Relaxed structures: Al0.5Ga0.5As0.25Sb0.75/AlAs0.0625Sb0.9375 on GaSb(001)

Each layer is strained to the substrate's lattice, and an alloy is one quasirandom cell.

A superlattice of the two layers (Al34As7Ga14Sb41), relaxed in r2SCAN:
96
Lattice="8.6394 0 0 0 8.6394 0 0 0 36.2577" pbc="T T T"
Ga 4.289 4.321 0.633
Al 8.629 0.026 0.736
Ga 0.027 4.29 0.665
Ga 4.331 8.637 0.709
Sb 2.182 0.023 2.232
Sb 2.174 4.298 2.203
Sb 6.463 4.299 2.159
Sb 6.458 0.017 2.282
Ga 6.485 6.432 3.722
Ga 2.156 6.471 3.685
Al 2.267 2.168 3.802
Ga 6.389 2.204 3.8
As 4.313 2.201 5.224
Sb 0.022 6.449 5.249
Sb 4.302 6.458 5.202
Sb 0.01 2.188 5.257
Al 4.319 0.111 6.591
Ga 4.25 4.248 6.686
Al 0.002 -0.001 6.754
Al 0.129 4.316 6.848
Sb 2.221 0.012 8.213
Sb 6.421 0.008 8.211
As 2.243 4.302 8.204
Sb 6.438 4.306 8.195
Al 2.291 6.364 9.635
Al 2.281 2.27 9.657
Ga 6.35 6.462 9.709
Al 6.354 2.17 9.751
Sb 0.017 2.199 11.101
As 4.296 2.186 11.122
Sb 0.004 6.443 11.104
As 4.303 6.451 11.109
Ga 4.29 8.631 12.435
Ga 4.325 4.326 12.491
Al 0.019 0.016 12.596
Ga 8.623 4.308 12.669
Sb 6.416 0.016 14.031
Sb 2.215 0.014 14.068
Sb 2.21 4.308 14.081
Sb 6.42 4.311 14.13
Al 2.294 2.157 15.647
Ga 2.194 6.482 15.552
Ga 6.44 6.521 15.587
Ga 6.343 2.122 15.651
Sb 0.003 2.131 17.052
As 4.3 2.127 17.123
Sb 0.017 6.512 17.06
Sb 4.297 6.5 17.127
Al 4.312 4.204 18.5
Al 8.635 4.314 18.549
Al 4.217 0.101 18.601
Al 0.107 0.011 18.654
As 2.175 0.026 20.071
Sb 6.467 0.019 20.062
Sb 2.169 4.302 20.066
Sb 6.46 4.3 20.066
Al 2.154 2.059 21.534
Al 2.179 6.587 21.492
Al 6.482 2.155 21.625
Al 6.456 6.485 21.583
Sb 0.021 2.144 23.128
Sb 4.295 2.145 23.123
Sb 0.019 6.495 23.075
Sb 4.294 6.496 23.114
Al 0.013 4.332 24.646
Al 4.302 4.322 24.657
Al 4.317 8.638 24.68
Al 8.638 8.626 24.668
Sb 2.155 4.323 26.214
Sb 6.48 4.323 26.216
Sb 2.155 8.635 26.216
Sb 6.48 8.635 26.217
Al 6.479 2.145 27.779
Al 2.156 2.16 27.755
Al 2.158 6.479 27.759
Al 6.478 6.494 27.784
Sb 0.015 2.14 29.321
Sb 4.3 2.139 29.322
Sb 0.015 6.499 29.322
Sb 4.301 6.5 29.321
Al 0.008 4.319 30.832
Al 4.309 4.322 30.833
Al 0.105 8.639 30.911
Al 4.212 8.636 30.917
Sb 2.158 4.323 32.385
Sb 6.479 4.324 32.365
As 2.155 8.634 32.358
Sb 6.481 8.635 32.353
Al 2.162 2.044 33.805
Al 2.15 6.593 33.824
Al 6.477 2.153 33.891
Al 6.492 6.486 33.909
Sb 0.02 2.135 35.387
Sb 4.3 2.129 35.396
Sb 0.02 6.5 35.441
Sb 4.302 6.51 35.397
